Relaxed surfaces of CsAlNi12Ti2O18 (C2/m)

Miller indices refer to the conventional cell with roughly a = 5.1 Å, b = 8.9 Å, c = 16.8 Å, beta = 91.8°. A slab's termination, or an adsorbate's site, needn't be the most stable one. Unless it was free, the lattice is the bulk crystal's, which may come from another functional.

A (001) slab (2 Al, 2 Cs, 24 Ni, 36 O and 4 Ti atoms), relaxed in r2SCAN+U:
68
Lattice="5.1606 0 0 0 8.9101 0 0 0 33.1636" pbc="T T F"
Cs 0.301 0 8.516
O 1.682 2.991 10.748
O 1.682 5.92 10.748
O 1.779 0 10.812
O 4.27 1.396 10.763
O 4.36 4.455 10.759
O 4.27 7.514 10.763
Ti 0.87 4.455 11.418
Ti 3.434 0 11.556
Ni 0.852 1.5 11.743
Ni 3.434 2.973 11.661
Ni 3.434 5.938 11.661
Ni 0.852 7.41 11.743
O 2.54 4.455 13.015
O 5.115 0 13.058
O 2.597 1.452 13.07
O 0.012 2.991 13.053
O 0.012 5.919 13.053
O 2.597 7.458 13.07
Ni 1.722 2.973 14.14
Ni 4.284 4.455 14.123
Ni 1.722 5.937 14.14
Ni 1.704 0 14.169
Ni 4.3 1.501 14.168
Ni 4.3 7.409 14.168
O 3.557 0 15.493
O 0.8 1.384 15.487
O 3.383 3.068 15.472
O 0.982 4.455 15.474
O 3.383 5.842 15.472
O 0.8 7.526 15.487
Al 5.157 0 16.593
Ni 2.579 1.482 16.587
Ni 0.002 2.973 16.577
Al 2.584 4.455 16.571
Ni 0.002 5.937 16.577
Ni 2.579 7.428 16.587
O 1.598 0 17.689
O 4.358 1.387 17.692
O 1.78 3.071 17.677
O 4.184 4.455 17.671
O 1.78 5.839 17.677
O 4.358 7.523 17.692
Ni 3.457 0 19.041
Ni 0.858 1.482 19.024
Ni 3.441 2.954 18.995
Ni 0.876 4.455 18.995
Ni 3.441 5.956 18.995
Ni 0.858 7.429 19.024
O 0.04 0 20.149
O 2.568 1.464 20.111
O 5.144 3.003 20.094
O 2.626 4.455 20.106
O 5.144 5.907 20.094
O 2.568 7.446 20.111
Ni 1.728 2.955 21.421
Ni 1.728 5.955 21.421
Ni 4.307 1.483 21.502
Ni 4.307 7.428 21.502
Ti 4.307 4.455 21.607
Ti 1.71 0 21.746
O 3.381 0 22.405
O 0.898 1.465 22.416
O 3.471 3.059 22.4
O 0.802 4.455 22.352
O 3.471 5.851 22.4
O 0.898 7.446 22.416
Cs 2.28 4.455 24.648

A (13-2) slab (5 Al, 5 Cs, 60 Ni, 90 O and 10 Ti atoms), relaxed in r2SCAN+U:
170
Lattice="8.9314 0 0 -0.5062 17.47 0 0 0 31.2442" pbc="T T F"
O 5.499 11.965 7.988
O 8.424 11.825 8.104
Ti 6.956 12.573 8.817
Ni 0.858 12.843 8.874
Ni 4.118 12.846 8.868
O 2.459 14.086 9.361
O 5.497 14.24 9.389
O 8.375 14.217 9.353
Ni 0.977 15.417 9.867
Ni 3.962 15.411 9.877
Ni 6.942 15.46 9.917
O -0.484 16.833 10.337
Cs -0.254 9.42 10.449
O 2.604 16.897 10.376
O 5.327 16.923 10.388
O 1.424 6.887 10.466
O 6.928 12.082 10.587
O 1.028 12.148 10.704
O 3.892 12.17 10.697
Ni 1.519 0.637 10.806
Ni 7.441 0.648 10.81
Al 4.474 0.6 10.961
O 3.121 1.916 11.206
O 5.839 1.935 11.215
Ni 8.387 13.24 11.322
Ni 5.476 13.251 11.313
O 0.016 1.968 11.376
Ti 2.458 13.071 11.36
Ni 1.513 3.386 11.671
Ni 4.476 3.404 11.691
Ni 7.467 3.406 11.68
O 1.036 14.756 11.775
O 3.92 14.75 11.803
O 6.937 14.777 11.849
O 0.045 4.69 12.082
O 2.965 4.673 12.085
O 5.986 4.694 12.081
Ti 1.493 6.427 12.067
Ni 2.47 16.041 12.344
Ni 5.443 16.027 12.323
Ni 8.447 16.046 12.298
Ni 4.473 6.147 12.522
Ni 7.477 6.149 12.534
O 4.475 0.034 12.731
O 1.417 0.103 12.801
O 7.554 0.113 12.792
O 0.04 7.337 12.865
O 2.971 7.314 12.863
O 5.973 7.358 12.985
Cs 4.177 10.084 12.98
Al 0.018 1.376 13.208
Ni 2.983 1.387 13.23
Ni 5.982 1.384 13.225
O 2.471 12.787 13.157
O 5.505 12.819 13.276
O 8.36 12.825 13.283
O 1.406 2.672 13.619
O 7.567 2.679 13.618
O 4.481 2.72 13.765
Ni 0.982 13.935 13.846
Ti 6.927 13.743 13.912
Ni 3.96 13.922 13.86
Ni 0.044 4.227 14.066
Ni 2.979 4.228 14.065
Ni 5.98 4.176 14.064
O 8.418 15.447 14.251
O 2.478 15.477 14.336
O 5.487 15.454 14.257
O 4.526 5.513 14.516
O 7.433 5.499 14.528
O 1.511 5.492 14.581
Ni 6.957 16.769 14.743
Ni 0.07 7.073 14.838
Ni 2.967 7.064 14.84
Ti 5.99 7.248 14.832
Ni 0.974 16.761 14.758
Ni 3.988 16.763 14.771
O 0.026 0.811 15.048
O 3.099 0.857 15.218
O 5.868 0.857 15.216
O 4.555 8.174 15.397
O 7.421 8.168 15.416
O 1.52 8.251 15.533
Ni 1.511 2.146 15.622
Al 4.487 2.143 15.622
Ni 7.463 2.141 15.623
Cs -0.232 10.878 15.622
O 6.947 13.506 15.711
O 1.046 13.588 15.829
O 3.913 13.583 15.847
O 3.106 3.43 16.028
O 5.875 3.43 16.026
O 0.017 3.476 16.197
Ti 2.478 14.509 16.412
Ni 5.501 14.693 16.404
Ni 8.397 14.683 16.406
Ni 1.511 4.988 16.501
Ni 4.48 4.994 16.473
Ni 7.493 4.996 16.486
O 3.941 16.244 16.729
O 1.034 16.258 16.716
O 6.957 16.264 16.663
O 5.99 6.28 16.908
O 0.05 6.309 16.993
O 2.98 6.302 16.988
Ni -0.001 0.059 17.178
Ni 2.993 0.111 17.18
Ni 5.995 0.058 17.179
Ti 1.541 8.014 17.332
Ni 4.508 7.835 17.384
Ni 7.486 7.822 17.399
O 4.493 1.567 17.479
O 1.407 1.608 17.627
O 7.568 1.615 17.625
Al 0.025 2.911 18.037
Ni 2.991 2.903 18.019
Ni 5.991 2.9 18.014
O 0.108 8.932 17.962
O 2.963 8.938 17.968
O 5.996 8.969 18.087
Cs 4.291 11.672 18.265
O 2.495 14.399 18.259
O 7.557 4.184 18.443
O 5.497 14.443 18.381
O 8.427 14.42 18.379
O 1.42 4.173 18.452
O 4.499 4.253 18.513
Ni 0.99 15.608 18.71
Ni 3.995 15.61 18.722
Ni 0.021 5.711 18.946
Ni 3.025 5.73 18.922
Ni 5.997 5.716 18.9
Ti 6.975 15.33 19.177
O 2.482 17.063 19.164
O 5.503 17.083 19.16
O 8.422 17.067 19.162
O 1.53 6.98 19.395
O 4.548 7.007 19.441
O 7.431 7.001 19.47
Ni 1.507 0.881 19.564
Ni 4.497 0.883 19.553
Ni 7.461 0.901 19.573
O 0.026 2.319 19.868
Ni 0.081 8.517 19.922
Ni 2.992 8.505 19.931
Ti 6.01 8.686 19.885
O 3.135 2.352 20.029
O 5.853 2.371 20.038
Al 4.499 3.686 20.283
Ni 1.533 3.639 20.434
Ni 7.455 3.65 20.438
O 4.576 9.587 20.547
O 7.439 9.608 20.54
O 1.539 9.674 20.658
Cs -0.209 12.336 20.795
O 7.043 14.87 20.778
O 3.141 4.834 20.856
O 0.02 4.924 20.907
O 5.864 4.86 20.868
Ni 1.526 6.296 21.327
Ni 4.506 6.346 21.367
Ni 7.491 6.34 21.377
O 0.093 7.54 21.891
O 2.97 7.516 21.855
O 6.009 7.671 21.883
Ni 4.35 8.911 22.376
Ni 7.609 8.914 22.37
Ti 1.511 9.184 22.427
O 0.043 9.932 23.14
O 2.969 9.792 23.256

A (203) slab (5 Al, 5 Cs, 60 Ni, 90 O and 10 Ti atoms), relaxed in r2SCAN+U with the first 65 atoms held:
170
Lattice="8.9101 0 0 4.4551 18.7421 0 0 0 28.075" pbc="T T F"
O 7.525 18.546 11.954
O 10.296 18.546 11.954
O 4.455 18.471 12.115
Ni 5.947 16.95 12.187
Ni 8.91 16.951 12.168
Ni 11.874 16.95 12.187
O 4.455 15.587 12.423
Ti 8.91 13.802 12.54
O 7.452 15.582 12.483
O 10.368 15.582 12.483
Ni 5.947 13.993 12.628
Ni 11.873 13.993 12.628
O 4.455 7.13 12.717
O 7.484 7.116 12.811
O 10.337 7.116 12.811
Cs 8.91 9.945 12.882
O 4.455 12.76 13.048
O 7.484 12.774 12.953
O 10.337 12.774 12.953
Ni 2.963 5.898 13.136
Ni 5.947 5.898 13.136
Ti 8.91 6.088 13.224
O 1.458 4.309 13.281
O 4.455 4.303 13.341
O 7.452 4.309 13.281
O 4.455 1.42 13.649
Ni 2.964 2.94 13.577
Ni 5.947 2.94 13.577
Ni 8.91 2.94 13.596
O 1.386 1.344 13.81
O 7.525 1.344 13.81
Al 0 0 14.038
Ni 2.973 0 14.038
Ni 5.937 0 14.038
O 5.841 17.398 14.265
O 11.98 17.398 14.265
O 8.91 17.323 14.426
Ni 4.455 15.802 14.479
Ni 7.419 15.802 14.498
Ni 10.402 15.802 14.498
O 8.91 14.439 14.734
O 5.913 14.433 14.794
O 11.907 14.433 14.794
Ti 4.455 12.654 14.851
Ni 7.418 12.844 14.939
Ni 10.402 12.844 14.939
O 8.91 5.982 15.027
O 3.028 5.968 15.122
O 5.882 5.968 15.122
Cs 4.455 8.797 15.193
O 3.028 11.626 15.264
O 5.882 11.626 15.264
Ni 1.492 4.749 15.447
Ni 7.418 4.749 15.447
O 8.91 11.612 15.358
Ti 4.455 4.94 15.535
O 2.997 3.16 15.592
O 5.913 3.16 15.592
O 8.91 3.155 15.652
Ni 1.492 1.792 15.888
Ni 4.455 1.791 15.907
Ni 7.419 1.792 15.888
O 8.91 0.271 15.96
O 3.069 0.196 16.121
O 5.841 0.196 16.121
O 7.474 8.932 7.855
O 10.347 8.932 7.855
O 4.455 14.92 8.323
Ni 2.83 7.814 8.473
Ni 6.08 7.814 8.473
Ti 8.91 8.027 8.466
O 7.463 6.353 8.677
O 10.357 6.353 8.677
O 4.455 6.531 8.71
Cs 8.91 11.645 8.722
Ni 8.91 5.036 9.03
Ni 2.979 5.087 8.988
Ni 5.931 5.087 8.988
O 1.366 3.497 9.246
O 7.545 3.497 9.246
O 4.455 3.645 9.198
Ni 2.959 2.245 9.48
Ni 5.951 2.245 9.48
Al 8.91 2.243 9.64
O 1.362 0.906 9.682
O 7.548 0.906 9.682
O 4.455 0.836 9.836
Ni 7.418 18.098 9.937
Ni 10.403 18.098 9.937
Ti 4.455 15.031 9.977
Ni 4.455 18.098 9.951
O 8.91 16.737 10.136
O 5.945 16.779 10.18
O 11.875 16.779 10.18
O 8.91 8.263 10.272
O 3.034 8.209 10.38
O 5.876 8.209 10.38
Ni 7.397 15.23 10.409
Ni 10.424 15.23 10.409
Cs 4.455 11.261 10.61
O 5.926 13.98 10.598
O 11.894 13.98 10.598
O 8.91 13.968 10.683
Ni 7.439 6.998 10.807
Ni 10.381 6.998 10.807
Ti 4.455 7.185 10.902
O 3.002 5.446 10.969
O 5.908 5.446 10.969
O 8.91 5.417 11.049
Ni 1.503 4.063 11.297
Ni 4.455 4.055 11.287
Ni 7.407 4.063 11.297
O 3.065 2.469 11.517
O 5.845 2.469 11.517
O 8.91 2.546 11.459
Al 4.455 1.141 11.748
Ni 1.491 1.128 11.768
Ni 7.419 1.128 11.768
Ni 5.946 17.62 16.32
Al 8.91 17.605 16.343
Ni 11.874 17.62 16.32
O 7.52 16.281 16.543
O 10.3 16.281 16.543
O 4.455 16.207 16.602
Ni 5.957 14.682 16.783
Ni 8.91 14.691 16.795
Ni 11.863 14.682 16.783
O 4.455 13.341 16.989
O 7.453 13.315 17.075
O 10.367 13.315 17.075
Ti 8.91 11.54 17.2
O 4.455 4.744 17.344
Ni 2.989 11.742 17.292
Ni 5.921 11.742 17.292
O 1.457 4.729 17.447
O 7.453 4.729 17.447
Ni 2.947 3.535 17.69
Ni 5.963 3.535 17.69
O 7.489 10.543 17.714
O 10.331 10.543 17.714
O 4.455 10.503 17.812
O 1.489 1.95 17.885
O 4.455 2.001 17.933
O 7.421 1.95 17.885
Cs 8.91 7.363 17.873
Ni 8.91 0.645 18.144
Ni 2.965 0.653 18.148
Ni 5.945 0.653 18.148
Ti 8.91 3.674 18.086
O 8.91 17.91 18.238
Al 4.455 16.499 18.434
O 5.817 17.838 18.39
O 12.003 17.838 18.39
Ni 7.412 16.5 18.598
Ni 10.408 16.5 18.598
O 5.819 15.255 18.815
O 12.001 15.255 18.815
O 8.91 15.116 18.863
Ni 4.455 13.699 19.035
Ni 7.433 13.662 19.07
Ni 10.387 13.662 19.07
O 8.91 12.247 19.321
O 2.999 12.412 19.352
O 5.911 12.412 19.352
Ti 4.455 10.644 19.647
Ni 7.287 10.957 19.633
Ni 10.533 10.957 19.633
O 8.91 3.772 19.735
O 2.985 9.911 20.339
O 5.925 9.911 20.339
